Relaxed structures from a DFT study of Au on S's site in free-standing monolayer 1T-HfS2

They can include metastable forms and reference structures, such as a clean host or a free molecule. Learned potentials proposed many of the starting structures, and made any amorphous part.

A slab (AuHf36S71, net moment 1 μB), relaxed in rev-vdW-DF2:
108
Lattice="21.7761 0 0 -10.888 18.8586 0 0 0 19" pbc="T T F"
S 1.817 1.046 7.96
S 19.961 1.047 7.962
S 5.466 1.062 8.033
S 16.311 1.063 8.034
S 0 4.191 7.962
S 3.713 4.239 7.972
S 18.064 4.239 7.974
S -1.838 7.344 8.035
S 1.839 7.344 8.034
S 0.001 10.481 8.044
S -7.26 16.736 8.033
S 7.262 16.737 8.033
S 10.889 16.667 7.971
S -3.625 16.76 8.044
S 3.626 16.761 8.044
S 9.082 1.061 8.074
S 12.696 1.061 8.075
S 7.279 4.206 8.088
S 10.889 4.205 8.097
S 14.499 4.205 8.089
S 5.468 7.343 8.088
S 9.081 7.338 8.124
S 12.696 7.338 8.124
S 16.31 7.342 8.089
S -3.645 10.476 8.075
S 3.646 10.476 8.074
S 7.272 10.469 8.097
S 10.889 10.468 8.123
S 14.506 10.469 8.097
S -5.451 13.606 8.074
S -1.817 13.618 8.065
S 1.819 13.618 8.064
S 5.453 13.606 8.074
S 9.078 13.595 8.088
S 12.7 13.595 8.088
S 0.001 16.766 8.064
Hf 1.926 3.207 9.285
Hf 19.851 3.206 9.287
Hf 10.89 18.731 9.285
Hf 0.001 6.295 9.432
Hf -7.25 18.853 9.431
Hf 7.251 18.854 9.431
Hf 5.488 3.137 9.518
Hf 9.086 3.143 9.545
Hf 12.69 3.143 9.545
Hf 16.288 3.138 9.521
Hf -3.646 6.326 9.522
Hf 3.649 6.326 9.521
Hf -5.451 9.44 9.545
Hf -1.81 9.439 9.497
Hf 1.811 9.438 9.496
Hf 5.452 9.44 9.544
Hf -7.252 12.561 9.545
Hf -3.625 12.574 9.519
Hf 0.001 12.576 9.513
Hf 3.626 12.574 9.518
Hf 7.254 12.562 9.544
Hf -9.046 15.679 9.518
Hf -5.432 15.714 9.496
Hf -1.809 15.712 9.512
Hf 1.812 15.713 9.512
Hf 5.435 15.714 9.496
Hf 9.049 15.681 9.519
Hf -3.621 18.849 9.497
Hf 3.624 18.849 9.497
Hf 0.001 18.854 9.518
Hf 7.269 6.291 9.566
Hf 10.889 6.29 9.581
Hf 14.508 6.292 9.567
Hf 9.078 9.427 9.581
Hf 12.699 9.427 9.58
Hf 10.888 12.561 9.565
S 3.567 2.108 10.872
S 18.21 2.108 10.874
S -1.794 5.177 10.874
S 1.796 5.176 10.873
S 0.001 8.348 10.927
S -5.473 17.827 10.926
S 5.474 17.827 10.926
S -9.116 17.858 10.872
S 9.118 17.858 10.872
Au 0.002 2.094 11.029
S 7.244 2.082 10.981
S 10.889 2.083 10.991
S 14.533 2.081 10.983
S 5.426 5.227 10.972
S 9.068 5.227 11.014
S 12.709 5.227 11.014
S 16.351 5.227 10.973
S -3.61 8.375 10.983
S 3.611 8.375 10.982
S 7.247 8.382 11.014
S 10.889 8.381 11.04
S 14.53 8.382 11.014
S -5.433 11.53 10.991
S -1.81 11.517 10.961
S 1.811 11.517 10.961
S 5.434 11.53 10.99
S 9.068 11.535 11.013
S 12.71 11.535 11.013
S -7.254 14.687 10.981
S -3.633 14.675 10.961
S 0.001 14.668 10.972
S 3.634 14.675 10.96
S 7.255 14.687 10.981
S 10.889 14.689 10.971
S -1.822 17.811 10.961
S 1.824 17.81 10.961
